Relaxed structures: Pnma Ni2Si(001) on P21/c MoO2(100)

3 cells of Ni2Si(001) on 2 of MoO2(100), with [100] along [010]; the film is strained by +1.6% and −1.0% in the plane and −0.1% along its normal. The learned potential PET-MAD placed the film on the substrate, for up to three pairs of terminations. DFT then relaxed up to 6 Å on each side of the interface, with the rest of the substrate held and the rest of the film rigid, and the same atoms of each slab alone.

The interface (24 Mo, 48 Ni, 48 O and 24 Si atoms), relaxed in r2SCAN+rVV10:
144
Lattice="4.8651 0 0 0 11.2722 0 0 0 40.96" pbc="T T F"
O 1.11 2.231 6.709
O 1.326 5.053 6.71
O 1.11 7.868 6.709
O 1.326 10.69 6.71
Mo 0.163 0.651 7.455
Mo 2.275 3.469 7.454
Mo 0.163 6.287 7.455
Mo 2.275 9.105 7.454
O 3.524 1.947 7.921
O 3.774 4.765 7.918
O 3.524 7.583 7.921
O 3.774 10.401 7.918
O 1.075 1.069 9.07
O 1.359 3.888 9.067
O 1.075 6.705 9.07
O 1.359 9.524 9.067
Mo 2.508 2.322 9.629
Mo 4.791 5.139 9.626
Mo 2.508 7.958 9.629
Mo 4.791 10.776 9.626
O 3.407 0.657 10.386
O 3.895 3.472 10.385
O 3.407 6.293 10.386
O 3.895 9.108 10.385
O 1.475 2.28 11.417
O 0.959 5.097 11.418
O 1.475 7.916 11.417
O 0.959 10.733 11.418
Mo 2.395 0.596 12.21
Mo 0.038 3.414 12.21
Mo 2.395 6.232 12.21
Mo 0.038 9.05 12.21
O 3.8 1.85 12.775
O 3.498 4.668 12.775
O 3.8 7.486 12.775
O 3.498 10.304 12.775
O 1.367 1.037 13.848
O 1.066 3.855 13.848
O 1.367 6.673 13.848
O 1.066 9.491 13.848
Mo 4.827 2.291 14.413
Mo 2.471 5.109 14.413
Mo 4.827 7.927 14.413
Mo 2.471 10.745 14.413
O 3.886 0.62 15.181
O 3.406 3.438 15.213
O 3.896 6.247 15.214
O 3.399 9.062 15.178
O 0.989 2.25 16.228
O 1.454 5.054 16.243
O 0.976 7.857 16.217
O 1.437 10.691 16.209
Mo 0.015 0.598 16.962
Mo 2.399 3.41 17.015
Mo 0.054 6.214 17.008
Mo 2.384 9.047 16.951
O 3.745 10.323 17.533
O 3.53 1.87 17.597
O 3.559 7.532 17.609
O 3.762 4.696 17.663
O 1.08 0.981 18.608
O 1.188 6.598 18.625
O 1.235 9.401 18.57
O 1.313 3.796 18.655
Mo 2.44 7.961 19.123
Mo 4.861 10.721 19.123
Mo 2.389 2.211 19.172
Mo 0.038 5.108 19.192
O 3.397 0.586 19.94
O 3.484 9.445 20.041
O 3.828 3.518 20.109
O 3.649 6.528 20.075
Si 2.844 10.674 21.08
Si 2.858 3.314 21.479
Si 2.817 6.699 21.521
Ni 0.612 3.16 21.657
Ni 0.601 6.83 21.725
Ni 0.73 10.65 21.728
Ni 2.179 1.316 22.417
Ni 2.173 8.709 22.41
Ni 2.08 4.989 22.628
Si 4.808 1.248 22.81
Si 4.809 8.765 22.843
Si 4.699 4.999 22.886
Ni 3.581 10.648 23.28
Ni 3.646 3.083 23.527
Ni 3.646 6.923 23.543
Ni 1.189 10.619 24.142
Ni 1.189 3.113 24.161
Ni 1.197 6.869 24.19
Si 2.417 1.22 24.72
Si 2.425 8.763 24.722
Si 2.43 4.99 24.858
Ni 4.689 1.219 25.129
Ni 4.689 8.762 25.148
Ni 4.689 4.989 25.169
Ni 3.03 10.628 25.939
Ni 3.027 3.082 25.981
Ni 3.029 6.896 25.99
Si 0.419 3.1 26.37
Si 0.416 6.879 26.378
Si 0.417 10.63 26.374
Ni 1.638 1.235 27.015
Ni 1.638 4.992 27.015
Ni 1.638 8.75 27.015
Ni 4.071 1.234 27.611
Ni 4.071 4.991 27.611
Ni 4.071 8.748 27.611
Si 2.872 3.107 28.267
Si 2.872 6.864 28.267
Si 2.872 10.622 28.267
Ni 0.59 3.124 28.648
Ni 0.59 6.881 28.648
Ni 0.59 10.639 28.648
Ni 2.238 1.234 29.464
Ni 2.238 4.991 29.464
Ni 2.238 8.749 29.464
Si 4.815 1.242 29.822
Si 4.815 5 29.822
Si 4.815 8.757 29.822
Ni 3.597 3.117 30.515
Ni 3.597 6.875 30.515
Ni 3.597 10.632 30.515
Ni 1.167 3.119 31.097
Ni 1.167 6.876 31.097
Ni 1.167 10.633 31.097
Si 2.382 1.24 31.746
Si 2.382 4.998 31.746
Si 2.382 8.755 31.746
Ni 4.642 1.24 32.047
Ni 4.642 4.997 32.047
Ni 4.642 8.755 32.047
Ni 2.956 3.12 32.99
Ni 2.956 6.877 32.99
Ni 2.956 10.634 32.99
Si 0.34 3.12 33.52
Si 0.34 6.878 33.52
Si 0.34 10.635 33.52
Ni 1.581 1.241 33.85
Ni 1.581 4.998 33.85
Ni 1.581 8.755 33.85
Ni 3.979 1.242 34.287
Ni 3.979 4.999 34.287
Ni 3.979 8.757 34.287

The strained slab of Pnma Ni2Si(001) alone (48 Ni and 24 Si atoms), relaxed in r2SCAN+rVV10:
72
Lattice="4.8651 0 0 0 11.2722 0 0 0 25.92" pbc="T T F"
Si 2.958 3.111 6.489
Si 2.958 6.868 6.489
Si 2.958 10.626 6.489
Ni 0.559 3.111 6.818
Ni 0.559 6.868 6.818
Ni 0.559 10.626 6.818
Ni 2.182 1.232 7.562
Ni 2.182 4.99 7.562
Ni 2.182 8.747 7.562
Si 4.754 1.232 7.886
Si 4.754 4.99 7.886
Si 4.754 8.747 7.886
Ni 3.635 3.111 8.659
Ni 3.635 6.868 8.659
Ni 3.635 10.626 8.659
Ni 1.22 3.111 9.226
Ni 1.22 6.868 9.226
Ni 1.22 10.625 9.226
Si 2.437 1.232 9.86
Si 2.437 4.989 9.86
Si 2.437 8.747 9.86
Ni 4.716 1.232 10.217
Ni 4.716 4.989 10.217
Ni 4.716 8.747 10.217
Ni 3.028 3.111 11.085
Ni 3.028 6.868 11.085
Ni 3.028 10.625 11.085
Si 0.427 3.111 11.446
Si 0.427 6.869 11.446
Si 0.427 10.626 11.446
Ni 1.643 1.233 12.103
Ni 1.643 4.991 12.103
Ni 1.643 8.748 12.103
Ni 4.076 1.232 12.699
Ni 4.076 4.989 12.699
Ni 4.076 8.747 12.699
Si 2.877 3.105 13.356
Si 2.877 6.863 13.356
Si 2.877 10.62 13.356
Ni 0.594 3.122 13.736
Ni 0.594 6.88 13.736
Ni 0.594 10.637 13.736
Ni 2.243 1.232 14.552
Ni 2.243 4.99 14.552
Ni 2.243 8.747 14.552
Si 4.819 1.241 14.911
Si 4.819 4.998 14.911
Si 4.819 8.755 14.911
Ni 3.601 3.116 15.603
Ni 3.601 6.873 15.603
Ni 3.601 10.63 15.603
Ni 1.172 3.117 16.186
Ni 1.172 6.874 16.186
Ni 1.172 10.632 16.186
Si 2.387 1.239 16.834
Si 2.387 4.996 16.834
Si 2.387 8.754 16.834
Ni 4.647 1.238 17.136
Ni 4.647 4.996 17.136
Ni 4.647 8.753 17.136
Ni 2.961 3.118 18.078
Ni 2.961 6.875 18.078
Ni 2.961 10.633 18.078
Si 0.344 3.119 18.609
Si 0.344 6.876 18.609
Si 0.344 10.633 18.609
Ni 1.586 1.239 18.938
Ni 1.586 4.997 18.938
Ni 1.586 8.754 18.938
Ni 3.984 1.24 19.376
Ni 3.984 4.998 19.376
Ni 3.984 8.755 19.376

The interface (24 Mo, 48 Ni, 48 O and 24 Si atoms), relaxed in r2SCAN+rVV10:
144
Lattice="4.8651 0 0 0 11.2722 0 0 0 40.96" pbc="T T F"
O 1.11 2.231 6.668
O 1.326 5.053 6.669
O 1.11 7.868 6.668
O 1.326 10.69 6.669
Mo 0.163 0.651 7.413
Mo 2.275 3.469 7.412
Mo 0.163 6.287 7.413
Mo 2.275 9.105 7.412
O 3.524 1.947 7.879
O 3.774 4.765 7.876
O 3.524 7.583 7.879
O 3.774 10.401 7.876
O 1.075 1.069 9.028
O 1.359 3.888 9.025
O 1.075 6.705 9.028
O 1.359 9.524 9.025
Mo 2.508 2.322 9.588
Mo 4.791 5.139 9.584
Mo 2.508 7.958 9.588
Mo 4.791 10.776 9.584
O 3.407 0.657 10.344
O 3.895 3.472 10.343
O 3.407 6.293 10.344
O 3.895 9.108 10.343
O 1.475 2.28 11.375
O 0.959 5.097 11.376
O 1.475 7.916 11.375
O 0.959 10.733 11.376
Mo 2.395 0.596 12.169
Mo 0.038 3.414 12.169
Mo 2.395 6.232 12.169
Mo 0.038 9.05 12.169
O 3.8 1.85 12.733
O 3.498 4.668 12.733
O 3.8 7.486 12.733
O 3.498 10.304 12.733
O 1.367 1.037 13.806
O 1.066 3.855 13.806
O 1.367 6.673 13.806
O 1.066 9.491 13.806
Mo 4.827 2.291 14.371
Mo 2.471 5.109 14.371
Mo 4.827 7.927 14.371
Mo 2.471 10.745 14.371
O 3.906 0.61 15.141
O 3.389 3.423 15.15
O 3.902 6.245 15.129
O 3.398 9.058 15.133
O 0.984 2.248 16.187
O 1.472 5.057 16.178
O 0.97 7.884 16.172
O 1.468 10.692 16.168
Mo 0.053 6.211 16.918
Mo 2.403 9.025 16.943
Mo 0.048 0.582 16.958
Mo 2.385 3.379 16.977
O 3.525 1.836 17.532
O 3.789 4.663 17.497
O 3.512 7.473 17.525
O 3.78 10.299 17.511
O 1.116 6.616 18.549
O 1.151 0.934 18.578
O 1.341 3.792 18.608
O 1.333 9.414 18.555
Mo 4.779 5.12 19.112
Mo 2.461 7.897 19.129
Mo 4.847 10.675 19.122
Mo 2.526 2.258 19.205
O 3.82 3.531 19.833
O 3.618 0.691 19.883
O 3.527 6.339 19.952
O 3.768 9.093 19.96
Ni 0.136 7.944 21.051
Ni 4.777 0.5 21.372
Ni 4.857 3.976 21.366
Si 1.272 2.224 21.791
Si 1.113 5.965 21.788
Si 1.131 9.829 21.797
Ni 3.46 6.043 21.985
Ni 3.445 9.708 22.065
Ni 3.432 2.258 22.281
Ni 1.767 7.872 22.891
Ni 1.792 0.355 22.992
Ni 1.794 4.143 22.991
Si 4.036 7.871 23.3
Si 3.989 0.322 23.449
Si 3.995 4.178 23.426
Ni 0.384 2.252 24.029
Ni 0.378 6.028 24.022
Ni 0.381 9.726 24.024
Ni 2.815 6.015 24.53
Ni 2.814 9.759 24.567
Ni 2.804 2.248 24.671
Si 1.598 7.885 25.221
Si 1.591 0.361 25.273
Si 1.595 4.139 25.272
Ni 4.174 7.881 25.624
Ni 4.205 0.361 25.677
Ni 4.201 4.143 25.667
Ni 0.998 2.251 26.482
Ni 1.006 6.023 26.463
Ni 1.004 9.75 26.467
Si 3.586 2.25 26.848
Si 3.586 6.007 26.848
Si 3.586 9.764 26.848
Ni 2.389 0.377 27.503
Ni 2.389 4.134 27.503
Ni 2.389 7.891 27.503
Ni 4.82 0.374 28.101
Ni 4.82 4.132 28.101
Ni 4.82 7.889 28.101
Si 1.151 2.248 28.757
Si 1.151 6.005 28.757
Si 1.151 9.763 28.757
Ni 3.435 2.266 29.136
Ni 3.435 6.023 29.136
Ni 3.435 9.781 29.136
Ni 1.778 0.376 29.955
Ni 1.778 4.133 29.955
Ni 1.778 7.891 29.955
Si 4.063 0.382 30.353
Si 4.063 4.139 30.353
Si 4.063 7.897 30.353
Ni 0.401 2.258 30.995
Ni 0.401 6.015 30.995
Ni 0.401 9.773 30.995
Ni 2.84 2.26 31.537
Ni 2.84 6.018 31.537
Ni 2.84 9.775 31.537
Si 1.616 0.38 32.228
Si 1.616 4.137 32.228
Si 1.616 7.895 32.228
Ni 4.253 0.381 32.663
Ni 4.253 4.138 32.663
Ni 4.253 7.895 32.663
Ni 0.971 2.259 33.436
Ni 0.971 6.017 33.436
Ni 0.971 9.774 33.436
Si 3.518 2.258 33.818
Si 3.518 6.015 33.818
Si 3.518 9.773 33.818
Ni 2.374 0.379 34.313
Ni 2.374 4.137 34.313
Ni 2.374 7.894 34.313

The strained slab of Pnma Ni2Si(001) alone (48 Ni and 24 Si atoms), relaxed in r2SCAN+rVV10:
72
Lattice="4.8651 0 0 0 11.2722 0 0 0 26.88" pbc="T T F"
Ni 4.77 0.341 6.929
Ni 4.77 4.098 6.929
Ni 4.77 7.856 6.93
Si 1.079 2.22 7.386
Si 1.079 5.977 7.386
Si 1.078 9.735 7.386
Ni 3.371 2.22 7.806
Ni 3.371 5.977 7.805
Ni 3.371 9.734 7.805
Ni 1.791 0.341 8.571
Ni 1.791 4.098 8.571
Ni 1.79 7.856 8.57
Si 4.011 0.341 9.007
Si 4.011 4.098 9.007
Si 4.01 7.856 9.007
Ni 0.389 2.219 9.68
Ni 0.389 5.977 9.68
Ni 0.389 9.734 9.68
Ni 2.81 2.219 10.251
Ni 2.81 5.976 10.251
Ni 2.81 9.734 10.251
Si 1.577 0.341 10.877
Si 1.577 4.098 10.877
Si 1.577 7.856 10.877
Ni 4.185 0.34 11.277
Ni 4.185 4.097 11.278
Ni 4.185 7.854 11.278
Ni 0.998 2.22 12.114
Ni 0.998 5.978 12.114
Ni 0.998 9.735 12.114
Si 3.585 2.218 12.482
Si 3.585 5.976 12.482
Si 3.585 9.733 12.482
Ni 2.388 0.345 13.137
Ni 2.388 4.103 13.137
Ni 2.388 7.86 13.137
Ni 4.819 0.343 13.735
Ni 4.819 4.1 13.735
Ni 4.819 7.858 13.735
Si 1.15 2.217 14.391
Si 1.15 5.974 14.391
Si 1.15 9.732 14.391
Ni 3.434 2.235 14.771
Ni 3.434 5.992 14.771
Ni 3.434 9.749 14.771
Ni 1.777 0.345 15.589
Ni 1.777 4.102 15.589
Ni 1.777 7.859 15.589
Si 4.062 0.351 15.987
Si 4.062 4.108 15.987
Si 4.062 7.866 15.987
Ni 0.4 2.227 16.63
Ni 0.4 5.984 16.63
Ni 0.4 9.742 16.63
Ni 2.839 2.229 17.171
Ni 2.839 5.986 17.171
Ni 2.839 9.744 17.171
Si 1.615 0.349 17.863
Si 1.615 4.106 17.863
Si 1.615 7.863 17.863
Ni 4.253 0.349 18.297
Ni 4.253 4.107 18.297
Ni 4.253 7.864 18.297
Ni 0.97 2.228 19.07
Ni 0.97 5.985 19.07
Ni 0.97 9.743 19.07
Si 3.517 2.227 19.452
Si 3.517 5.984 19.452
Si 3.517 9.742 19.452
Ni 2.373 0.348 19.947
Ni 2.373 4.105 19.947
Ni 2.373 7.863 19.947

The interface (24 Mo, 48 Ni, 48 O and 24 Si atoms), relaxed in r2SCAN+rVV10:
144
Lattice="4.8651 0 0 0 11.2722 0 0 0 40.96" pbc="T T F"
O 1.11 2.231 6.665
O 1.326 5.053 6.666
O 1.11 7.868 6.665
O 1.326 10.69 6.666
Mo 0.163 0.651 7.411
Mo 2.275 3.469 7.41
Mo 0.163 6.287 7.411
Mo 2.275 9.105 7.41
O 3.524 1.947 7.876
O 3.774 4.765 7.874
O 3.524 7.583 7.876
O 3.774 10.401 7.874
O 1.075 1.069 9.026
O 1.359 3.888 9.022
O 1.075 6.705 9.026
O 1.359 9.524 9.022
Mo 2.508 2.322 9.585
Mo 4.791 5.139 9.582
Mo 2.508 7.958 9.585
Mo 4.791 10.776 9.582
O 3.407 0.657 10.342
O 3.895 3.472 10.341
O 3.407 6.293 10.342
O 3.895 9.108 10.341
O 1.475 2.28 11.373
O 0.959 5.097 11.373
O 1.475 7.916 11.373
O 0.959 10.733 11.373
Mo 2.395 0.596 12.166
Mo 0.038 3.414 12.166
Mo 2.395 6.232 12.166
Mo 0.038 9.05 12.166
O 3.8 1.85 12.731
O 3.498 4.668 12.731
O 3.8 7.486 12.731
O 3.498 10.304 12.731
O 1.367 1.037 13.803
O 1.066 3.855 13.803
O 1.367 6.673 13.803
O 1.066 9.491 13.803
Mo 4.827 2.291 14.368
Mo 2.471 5.109 14.368
Mo 4.827 7.927 14.368
Mo 2.471 10.745 14.368
O 3.916 0.597 15.131
O 3.384 3.416 15.12
O 3.913 6.237 15.126
O 3.378 9.051 15.135
O 0.947 2.256 16.175
O 1.478 5.091 16.18
O 0.941 7.909 16.192
O 1.487 10.704 16.188
Mo 0.057 0.558 16.933
Mo 2.381 3.401 16.929
Mo 0.027 6.219 16.957
Mo 2.397 9.009 16.959
O 3.475 1.814 17.477
O 3.826 4.617 17.464
O 3.442 7.408 17.485
O 3.84 10.234 17.467
O 1.053 1.004 18.586
O 1.337 3.798 18.585
O 1.024 6.645 18.627
O 1.406 9.455 18.612
Mo 2.518 2.254 19.103
Mo 4.792 5.05 19.137
Mo 4.804 10.702 19.115
Mo 2.481 7.858 19.199
O 3.439 0.602 19.715
O 3.865 9.058 19.722
O 3.735 3.487 19.841
O 3.394 6.165 19.822
Ni 3.453 4.918 21.387
Ni 3.489 1.046 21.521
Ni 3.557 8.665 21.498
Si 1.216 1.117 21.847
Si 1.179 4.894 21.79
Si 1.281 8.579 21.784
Ni 0.004 3.003 22.485
Ni 0.036 6.751 22.508
Ni 0.121 10.482 22.46
Ni 2.414 3.023 22.898
Ni 2.45 6.734 22.966
Ni 2.478 10.51 23.032
Si 3.704 4.867 23.646
Si 3.704 1.132 23.713
Si 3.701 8.632 23.711
Ni 1.131 1.139 24.127
Ni 1.123 4.875 24.088
Ni 1.13 8.621 24.096
Ni 4.332 3.012 24.902
Ni 4.324 6.746 24.903
Ni 4.329 10.515 24.899
Si 1.764 3.009 25.264
Si 1.744 6.756 25.27
Si 1.745 10.513 25.27
Ni 2.948 1.129 25.938
Ni 2.949 4.883 25.912
Ni 2.945 8.633 25.936
Ni 0.51 1.125 26.547
Ni 0.512 4.884 26.537
Ni 0.51 8.642 26.534
Si 4.174 3.001 27.187
Si 4.174 6.758 27.187
Si 4.174 10.516 27.187
Ni 1.892 3.018 27.567
Ni 1.892 6.775 27.567
Ni 1.892 10.532 27.567
Ni 3.549 1.137 28.392
Ni 3.549 4.895 28.392
Ni 3.549 8.652 28.392
Si 1.267 1.155 28.773
Si 1.267 4.912 28.773
Si 1.267 8.67 28.773
Ni 0.069 3.028 29.428
Ni 0.069 6.785 29.428
Ni 0.069 10.543 29.428
Ni 2.506 3.028 29.98
Ni 2.506 6.786 29.98
Ni 2.506 10.543 29.98
Si 3.672 1.151 30.707
Si 3.672 4.908 30.707
Si 3.672 8.666 30.707
Ni 1.124 1.151 31.039
Ni 1.124 4.909 31.039
Ni 1.124 8.666 31.039
Ni 4.311 3.03 31.854
Ni 4.311 6.787 31.854
Ni 4.311 10.545 31.854
Si 1.788 3.03 32.193
Si 1.788 6.788 32.193
Si 1.788 10.545 32.193
Ni 2.969 1.152 33.068
Ni 2.969 4.909 33.068
Ni 2.969 8.666 33.068
Ni 0.5 1.151 33.431
Ni 0.5 4.909 33.431
Ni 0.5 8.666 33.431
Si 4.181 3.03 34.147
Si 4.181 6.788 34.147
Si 4.181 10.545 34.147
Ni 1.832 3.03 34.357
Ni 1.832 6.787 34.357
Ni 1.832 10.544 34.357

The strained slab of Pnma Ni2Si(001) alone (48 Ni and 24 Si atoms), relaxed in r2SCAN+rVV10:
72
Lattice="4.8651 0 0 0 11.2722 0 0 0 25.92" pbc="T T F"
Ni 3.486 1.145 6.558
Ni 3.486 4.902 6.558
Ni 3.486 8.66 6.558
Si 1.158 1.145 6.784
Si 1.158 4.902 6.784
Si 1.158 8.66 6.784
Ni 4.846 3.024 7.47
Ni 4.846 6.781 7.47
Ni 4.846 10.539 7.47
Ni 2.38 3.023 7.857
Ni 2.38 6.78 7.857
Ni 2.38 10.538 7.857
Si 3.632 1.144 8.719
Si 3.632 4.902 8.719
Si 3.632 8.659 8.719
Ni 1.087 1.145 9.084
Ni 1.087 4.902 9.084
Ni 1.087 8.659 9.084
Ni 4.289 3.023 9.882
Ni 4.289 6.78 9.882
Ni 4.289 10.538 9.882
Si 1.718 3.024 10.241
Si 1.718 6.781 10.241
Si 1.718 10.539 10.241
Ni 2.901 1.146 10.922
Ni 2.901 4.903 10.922
Ni 2.901 8.661 10.922
Ni 0.469 1.144 11.528
Ni 0.469 4.901 11.528
Ni 0.469 8.659 11.528
Si 4.135 3.018 12.17
Si 4.135 6.776 12.17
Si 4.135 10.533 12.17
Ni 1.852 3.035 12.55
Ni 1.852 6.792 12.55
Ni 1.852 10.55 12.55
Ni 3.509 1.155 13.375
Ni 3.509 4.912 13.375
Ni 3.509 8.669 13.375
Si 1.227 1.172 13.756
Si 1.227 4.93 13.756
Si 1.227 8.687 13.756
Ni 0.03 3.045 14.411
Ni 0.03 6.803 14.411
Ni 0.03 10.56 14.411
Ni 2.466 3.046 14.963
Ni 2.466 6.803 14.963
Ni 2.466 10.561 14.963
Si 3.632 1.168 15.69
Si 3.632 4.926 15.69
Si 3.632 8.683 15.69
Ni 1.084 1.169 16.022
Ni 1.084 4.926 16.022
Ni 1.084 8.684 16.022
Ni 4.271 3.047 16.837
Ni 4.271 6.805 16.837
Ni 4.271 10.562 16.837
Si 1.749 3.048 17.176
Si 1.749 6.805 17.176
Si 1.749 10.563 17.176
Ni 2.93 1.169 18.051
Ni 2.93 4.926 18.051
Ni 2.93 8.684 18.051
Ni 0.46 1.169 18.414
Ni 0.46 4.926 18.414
Ni 0.46 8.684 18.414
Si 4.141 3.048 19.129
Si 4.141 6.805 19.129
Si 4.141 10.562 19.129
Ni 1.792 3.047 19.34
Ni 1.792 6.804 19.34
Ni 1.792 10.562 19.34
